Relaxed structures from a DFT study of the reaction Si3H8(g) → SiH(SiH3)2* + H* (dissociative adsorption) at the two atoms of one dimer (bare Ge and bare Ge) on otherwise H-covered Si(001)-2×1

They can include metastable forms and reference structures, such as a clean host or a free molecule. Learned potentials proposed many of the starting structures, and made any amorphous part.

A slab (Ge2H54Si113), relaxed in r2SCAN+rVV10 with the first 64 atoms held:
169
Lattice="15.3748 0 0 0 15.3748 0 0 0 27.5" pbc="T T F"
H 1.922 0.789 6
H 5.766 0.789 6
H 9.609 0.789 6
H 13.453 0.789 6
H 1.922 3.055 6
H 5.766 3.055 6
H 9.609 3.055 6
H 13.453 3.055 6
H 1.922 4.633 6
H 5.766 4.633 6
H 9.609 4.633 6
H 13.453 4.633 6
H 1.922 6.899 6
H 5.766 6.899 6
H 9.609 6.899 6
H 13.453 6.899 6
H 1.922 8.476 6
H 5.766 8.476 6
H 9.609 8.476 6
H 13.453 8.476 6
H 1.922 10.742 6
H 5.766 10.742 6
H 9.609 10.742 6
H 13.453 10.742 6
H 1.922 12.32 6
H 5.766 12.32 6
H 9.609 12.32 6
H 13.453 12.32 6
H 1.922 14.586 6
H 5.766 14.586 6
H 9.609 14.586 6
H 13.453 14.586 6
Si 1.922 1.922 6.968
Si 5.766 1.922 6.968
Si 9.609 1.922 6.968
Si 13.453 1.922 6.968
Si 1.922 5.766 6.968
Si 5.766 5.766 6.968
Si 9.609 5.766 6.968
Si 13.453 5.766 6.968
Si 1.922 9.609 6.968
Si 5.766 9.609 6.968
Si 9.609 9.609 6.968
Si 13.453 9.609 6.968
Si 1.922 13.453 6.968
Si 5.766 13.453 6.968
Si 9.609 13.453 6.968
Si 13.453 13.453 6.968
Si 0 1.922 8.327
Si 3.844 1.922 8.327
Si 7.687 1.922 8.327
Si 11.531 1.922 8.327
Si 0 5.766 8.327
Si 3.844 5.766 8.327
Si 7.687 5.766 8.327
Si 11.531 5.766 8.327
Si 0 9.609 8.327
Si 3.844 9.609 8.327
Si 7.687 9.609 8.327
Si 11.531 9.609 8.327
Si 0 13.453 8.327
Si 3.844 13.453 8.327
Si 7.687 13.453 8.327
Si 11.531 13.453 8.327
Si 3.877 0 9.684
Si 7.655 0 9.683
Si 11.567 0 9.681
Si 15.344 0 9.682
Si 3.872 3.843 9.682
Si 7.655 3.844 9.684
Si 11.564 3.844 9.685
Si 15.339 3.844 9.684
Si 3.875 7.687 9.685
Si 7.66 7.687 9.686
Si 11.565 7.687 9.688
Si 15.337 7.687 9.685
Si 3.872 11.532 9.682
Si 7.656 11.531 9.684
Si 11.566 11.531 9.684
Si 15.339 11.531 9.684
Si 1.922 0 10.958
Si 9.612 -0.001 10.951
Si 1.919 3.844 10.958
Si 9.608 3.845 10.961
Si 1.919 7.687 10.958
Si 9.611 7.687 10.968
Si 1.919 11.531 10.958
Si 9.61 11.531 10.958
Si 5.766 0.001 11.126
Si 5.762 3.838 11.12
Si 13.453 3.848 11.129
Si 5.769 7.686 11.123
Si 13.453 7.687 11.134
Si 5.762 11.537 11.118
Si 13.453 11.526 11.129
Si 13.457 15.373 11.122
Si 1.922 1.922 12.274
Si 9.613 1.919 12.267
Si 1.916 5.766 12.274
Si 9.644 5.766 12.291
Si 1.916 9.609 12.274
Si 9.643 9.611 12.285
Si 1.922 13.453 12.274
Si 9.617 13.455 12.269
Si 5.767 1.922 12.53
Si 13.456 1.92 12.519
Si 5.751 5.76 12.519
Si 13.437 5.764 12.538
Si 5.75 9.614 12.515
Si 13.436 9.61 12.538
Si 5.765 13.454 12.527
Si 13.454 13.452 12.523
Si 7.782 5.695 13.75
Si 7.781 9.677 13.741
Si 0.108 1.922 13.766
Si 3.734 1.922 13.768
Si 7.804 1.915 13.764
Si 11.427 1.918 13.755
Si 0.102 5.766 13.766
Si 3.728 5.764 13.769
Si 11.429 5.821 13.814
Si 0.102 9.608 13.766
Si 3.728 9.611 13.768
Si 11.426 9.553 13.811
Si 0.109 13.452 13.766
Si 3.734 13.453 13.767
Si 7.802 13.462 13.757
Si 11.426 13.45 13.766
Ge 8.652 7.69 14.739
Si 0.717 0 14.986
Si 3.125 0 14.987
Si 8.415 -0.001 14.985
Si 10.823 0 14.981
Si 0.713 3.845 14.986
Si 3.121 3.842 14.988
Si 8.444 3.816 14.996
Si 10.855 3.847 14.97
Si 0.713 7.688 14.987
Si 3.123 7.687 14.987
Si 0.714 11.529 14.986
Si 3.123 11.533 14.988
Si 10.842 11.518 14.978
Si 8.432 11.559 14.986
Ge 11.086 7.689 15.373
H 0.183 -0.001 16.38
H 3.661 0 16.381
H 11.357 0.005 16.375
H 0.18 3.842 16.381
H 3.659 3.845 16.382
H 7.884 3.831 16.381
H 11.388 3.796 16.365
H 7.751 7.617 16.435
H 0.182 7.688 16.383
H 3.664 7.688 16.38
H 0.181 11.532 16.381
H 3.66 11.531 16.381
H 11.35 11.543 16.383
H 7.865 11.556 16.367
H 7.875 15.371 16.377
H 8.916 9.447 17.491
H 9.871 5.384 17.597
Si 8.355 8.106 17.775
H 13.03 6.681 18.025
Si 9.894 6.522 18.549
H 12.059 8.858 18.511
H 7.128 8.254 18.604
Si 12.04 7.415 18.85
H 9.342 6.026 19.845
H 12.418 7.266 20.283

A slab (Ge2H54Si113), relaxed in r2SCAN+rVV10 with the first 64 atoms held:
169
Lattice="15.3748 0 0 0 15.3748 0 0 0 27.5" pbc="T T F"
H 1.922 0.789 6
H 5.766 0.789 6
H 9.609 0.789 6
H 13.453 0.789 6
H 1.922 3.055 6
H 5.766 3.055 6
H 9.609 3.055 6
H 13.453 3.055 6
H 1.922 4.633 6
H 5.766 4.633 6
H 9.609 4.633 6
H 13.453 4.633 6
H 1.922 6.899 6
H 5.766 6.899 6
H 9.609 6.899 6
H 13.453 6.899 6
H 1.922 8.476 6
H 5.766 8.476 6
H 9.609 8.476 6
H 13.453 8.476 6
H 1.922 10.742 6
H 5.766 10.742 6
H 9.609 10.742 6
H 13.453 10.742 6
H 1.922 12.32 6
H 5.766 12.32 6
H 9.609 12.32 6
H 13.453 12.32 6
H 1.922 14.586 6
H 5.766 14.586 6
H 9.609 14.586 6
H 13.453 14.586 6
Si 1.922 1.922 6.968
Si 5.766 1.922 6.968
Si 9.609 1.922 6.968
Si 13.453 1.922 6.968
Si 1.922 5.766 6.968
Si 5.766 5.766 6.968
Si 9.609 5.766 6.968
Si 13.453 5.766 6.968
Si 1.922 9.609 6.968
Si 5.766 9.609 6.968
Si 9.609 9.609 6.968
Si 13.453 9.609 6.968
Si 1.922 13.453 6.968
Si 5.766 13.453 6.968
Si 9.609 13.453 6.968
Si 13.453 13.453 6.968
Si 0 1.922 8.327
Si 3.844 1.922 8.327
Si 7.687 1.922 8.327
Si 11.531 1.922 8.327
Si 0 5.766 8.327
Si 3.844 5.766 8.327
Si 7.687 5.766 8.327
Si 11.531 5.766 8.327
Si 0 9.609 8.327
Si 3.844 9.609 8.327
Si 7.687 9.609 8.327
Si 11.531 9.609 8.327
Si 0 13.453 8.327
Si 3.844 13.453 8.327
Si 7.687 13.453 8.327
Si 11.531 13.453 8.327
Si 3.877 0 9.684
Si 7.655 0 9.683
Si 11.567 0 9.682
Si 15.343 0 9.682
Si 3.872 3.843 9.682
Si 7.656 3.844 9.684
Si 11.566 3.844 9.684
Si 15.338 3.844 9.685
Si 3.874 7.687 9.684
Si 7.66 7.688 9.685
Si 11.566 7.687 9.688
Si 15.337 7.687 9.686
Si 3.873 11.532 9.682
Si 7.656 11.531 9.684
Si 11.565 11.531 9.685
Si 15.338 11.531 9.684
Si 1.922 0 10.958
Si 9.612 0 10.953
Si 1.919 3.844 10.958
Si 9.611 3.843 10.959
Si 1.919 7.687 10.958
Si 9.611 7.686 10.967
Si 1.919 11.531 10.957
Si 9.61 11.529 10.961
Si 5.767 -0.001 11.125
Si 13.456 0.001 11.123
Si 5.763 3.838 11.118
Si 13.452 3.849 11.131
Si 5.768 7.687 11.12
Si 13.453 7.687 11.135
Si 5.763 11.537 11.118
Si 13.452 11.526 11.13
Si 1.922 1.922 12.274
Si 9.617 1.919 12.269
Si 1.917 5.766 12.275
Si 9.646 5.763 12.285
Si 1.916 9.609 12.273
Si 9.648 9.607 12.288
Si 1.922 13.453 12.274
Si 9.614 13.455 12.269
Si 5.766 1.921 12.526
Si 13.453 1.922 12.524
Si 5.752 5.762 12.514
Si 13.433 5.766 12.541
Si 5.752 9.613 12.514
Si 13.434 9.61 12.539
Si 5.767 13.453 12.529
Si 13.455 13.454 12.521
Si 7.783 5.703 13.738
Si 7.784 9.675 13.74
Si 0.109 1.922 13.767
Si 3.735 1.921 13.767
Si 7.802 1.914 13.757
Si 11.426 1.925 13.768
Si 0.101 5.767 13.766
Si 3.731 5.764 13.768
Si 11.423 5.832 13.817
Si 11.427 9.544 13.819
Si 0.102 9.608 13.764
Si 3.73 9.612 13.766
Si 0.108 13.453 13.766
Si 3.735 13.453 13.767
Si 7.802 13.459 13.764
Si 11.426 13.454 13.76
Ge 8.661 7.689 14.741
Si 0.717 0 14.985
Si 3.126 0 14.986
Si 8.413 0.001 14.984
Si 10.821 0 14.981
Si 0.715 3.846 14.986
Si 3.124 3.842 14.987
Si 8.432 3.819 14.983
Si 10.841 3.86 14.976
Si 0.714 7.688 14.986
Si 3.123 7.689 14.983
Si 0.714 11.529 14.985
Si 3.123 11.533 14.986
Si 10.85 11.521 14.97
Si 8.439 11.554 14.989
Ge 11.095 7.687 15.407
H 7.61 7.795 16.342
H 0.184 0 16.38
H 3.662 0 16.38
H 7.873 0.003 16.377
H 0.184 3.843 16.382
H 3.662 3.842 16.381
H 7.863 3.821 16.365
H 11.346 3.833 16.382
H 0.185 7.689 16.383
H 3.665 7.694 16.377
H 0.183 11.531 16.38
H 3.662 11.527 16.38
H 7.875 11.534 16.373
H 11.37 11.564 16.37
H 11.353 15.371 16.377
H 8.755 5.998 17.483
H 9.786 9.938 17.632
Si 8.058 7.284 17.731
H 5.222 5.894 18.057
Si 9.443 8.931 18.662
Si 5.996 6.927 18.788
H 5.238 8.201 18.825
H 10.665 8.312 19.223
H 8.684 9.596 19.755
H 6.254 6.467 20.176

A slab (Ge2H54Si113), relaxed in r2SCAN+rVV10 with the first 64 atoms held:
169
Lattice="15.3748 0 0 0 15.3748 0 0 0 27.5" pbc="T T F"
H 1.922 0.789 6
H 5.766 0.789 6
H 9.609 0.789 6
H 13.453 0.789 6
H 1.922 3.055 6
H 5.766 3.055 6
H 9.609 3.055 6
H 13.453 3.055 6
H 1.922 4.633 6
H 5.766 4.633 6
H 9.609 4.633 6
H 13.453 4.633 6
H 1.922 6.899 6
H 5.766 6.899 6
H 9.609 6.899 6
H 13.453 6.899 6
H 1.922 8.476 6
H 5.766 8.476 6
H 9.609 8.476 6
H 13.453 8.476 6
H 1.922 10.742 6
H 5.766 10.742 6
H 9.609 10.742 6
H 13.453 10.742 6
H 1.922 12.32 6
H 5.766 12.32 6
H 9.609 12.32 6
H 13.453 12.32 6
H 1.922 14.586 6
H 5.766 14.586 6
H 9.609 14.586 6
H 13.453 14.586 6
Si 1.922 1.922 6.968
Si 5.766 1.922 6.968
Si 9.609 1.922 6.968
Si 13.453 1.922 6.968
Si 1.922 5.766 6.968
Si 5.766 5.766 6.968
Si 9.609 5.766 6.968
Si 13.453 5.766 6.968
Si 1.922 9.609 6.968
Si 5.766 9.609 6.968
Si 9.609 9.609 6.968
Si 13.453 9.609 6.968
Si 1.922 13.453 6.968
Si 5.766 13.453 6.968
Si 9.609 13.453 6.968
Si 13.453 13.453 6.968
Si 0 1.922 8.327
Si 3.844 1.922 8.327
Si 7.687 1.922 8.327
Si 11.531 1.922 8.327
Si 0 5.766 8.327
Si 3.844 5.766 8.327
Si 7.687 5.766 8.327
Si 11.531 5.766 8.327
Si 0 9.609 8.327
Si 3.844 9.609 8.327
Si 7.687 9.609 8.327
Si 11.531 9.609 8.327
Si 0 13.453 8.327
Si 3.844 13.453 8.327
Si 7.687 13.453 8.327
Si 11.531 13.453 8.327
Si 3.877 0 9.685
Si 7.656 0 9.684
Si 11.566 0 9.683
Si 15.342 0 9.682
Si 3.873 3.843 9.682
Si 7.656 3.844 9.684
Si 11.566 3.843 9.684
Si 15.338 3.844 9.685
Si 3.874 7.687 9.684
Si 7.66 7.687 9.685
Si 11.567 7.687 9.687
Si 15.338 7.687 9.685
Si 3.873 11.532 9.682
Si 7.656 11.531 9.684
Si 11.565 11.531 9.685
Si 15.338 11.531 9.684
Si 1.922 -0.001 10.957
Si 9.611 0 10.956
Si 1.92 3.844 10.958
Si 9.611 3.842 10.959
Si 1.92 7.686 10.958
Si 9.612 7.686 10.964
Si 1.919 11.531 10.957
Si 9.609 11.531 10.96
Si 5.767 0 11.126
Si 13.455 0.001 11.124
Si 5.763 3.838 11.119
Si 13.452 3.849 11.131
Si 5.768 7.687 11.119
Si 13.453 7.687 11.134
Si 5.763 11.538 11.118
Si 13.452 11.526 11.13
Si 1.92 1.921 12.272
Si 9.615 1.92 12.273
Si 1.918 5.765 12.276
Si 9.649 5.764 12.281
Si 1.916 9.61 12.272
Si 9.649 9.607 12.284
Si 1.921 13.452 12.274
Si 9.614 13.454 12.272
Si 5.766 1.922 12.528
Si 13.452 1.922 12.524
Si 5.753 5.763 12.514
Si 13.433 5.767 12.54
Si 5.752 9.613 12.513
Si 13.435 9.609 12.538
Si 5.767 13.453 12.529
Si 13.453 13.454 12.523
Si 7.788 5.706 13.733
Si 7.785 9.671 13.737
Si 0.107 1.921 13.765
Si 3.734 1.92 13.765
Si 7.801 1.916 13.765
Si 11.425 1.926 13.769
Si 0.101 5.767 13.765
Si 3.732 5.762 13.77
Si 11.423 5.836 13.818
Si 11.427 9.543 13.816
Si 0.102 9.609 13.764
Si 3.73 9.613 13.764
Si 0.108 13.452 13.766
Si 3.735 13.453 13.767
Si 7.802 13.459 13.766
Si 11.426 13.453 13.765
Ge 8.669 7.689 14.74
Si 0.717 0 14.985
Si 3.125 0 14.986
Si 8.413 0.001 14.988
Si 10.822 0 14.984
Si 0.712 3.845 14.984
Si 3.119 3.838 14.986
Si 8.434 3.826 14.986
Si 10.843 3.863 14.975
Si 0.714 7.688 14.985
Si 3.123 7.69 14.979
Si 0.715 11.529 14.985
Si 3.123 11.532 14.986
Si 8.439 11.549 14.987
Si 10.848 11.516 14.971
Ge 11.105 7.692 15.414
H 7.534 7.749 16.307
H 0.183 0 16.38
H 3.661 0.002 16.38
H 7.874 0 16.381
H 0.181 3.841 16.38
H 3.652 3.832 16.381
H 7.871 3.845 16.371
H 11.348 3.835 16.382
H 0.189 7.688 16.382
H 3.662 7.7 16.373
H 0.183 11.531 16.38
H 3.662 11.527 16.379
H 7.879 11.524 16.373
H 11.359 11.549 16.375
H 11.353 15.373 16.379
H 5.291 5.496 17.592
H 8.881 6.201 17.585
Si 7.889 7.294 17.738
H 9.823 9.806 17.971
Si 5.859 6.466 18.56
H 4.91 7.583 18.783
Si 8.762 9.188 18.798
H 7.654 10.15 19.015
H 6.132 5.785 19.851
H 9.314 8.773 20.112
